Relaxed structures: Ca2Ni3As

In Ca2Ni3As, every Ni atom was replaced by Cu or Pd. Each began in the structure of Ca2Ni3As, and the atoms and the lattice relaxed within its symmetry.

Ca2Cu3As (R-3m), relaxed in PBEsol (Quantum ESPRESSO):
{"group": "R-3m", "cell": {"a": 5.176, "c": 13.246}, "sites": [["As", "3a", 0, 0, 0], ["Ca", "6c", 0, 0, 0.3756], ["Cu", "9d", 0, 0.5, 0.5]]}

Ca2Pd3As (R-3m), relaxed in PBEsol (Quantum ESPRESSO):
{"group": "R-3m", "cell": {"a": 5.516, "c": 12.518}, "sites": [["As", "3a", 0, 0, 0], ["Ca", "6c", 0, 0, 0.3739], ["Pd", "9d", 0, 0.5, 0.5]]}

Ca2Pd3As (R-3m), held on the lattice of Ca2Ni3As, relaxed in r2SCAN (VASP):
{"group": "R-3m", "cell": {"a": 5.191, "c": 12.248}, "sites": [["As", "3a", 0, 0, 0], ["Ca", "6c", 0, 0, 0.3765], ["Pd", "9d", 0, 0.5, 0.5]]}

Ca2Pd3As (R-3m), held on the lattice of Ca2Ni3As, relaxed in PBEsol (Quantum ESPRESSO):
{"group": "R-3m", "cell": {"a": 5.149, "c": 12.132}, "sites": [["As", "3a", 0, 0, 0], ["Ca", "6c", 0, 0, 0.3769], ["Pd", "9d", 0, 0.5, 0.5]]}
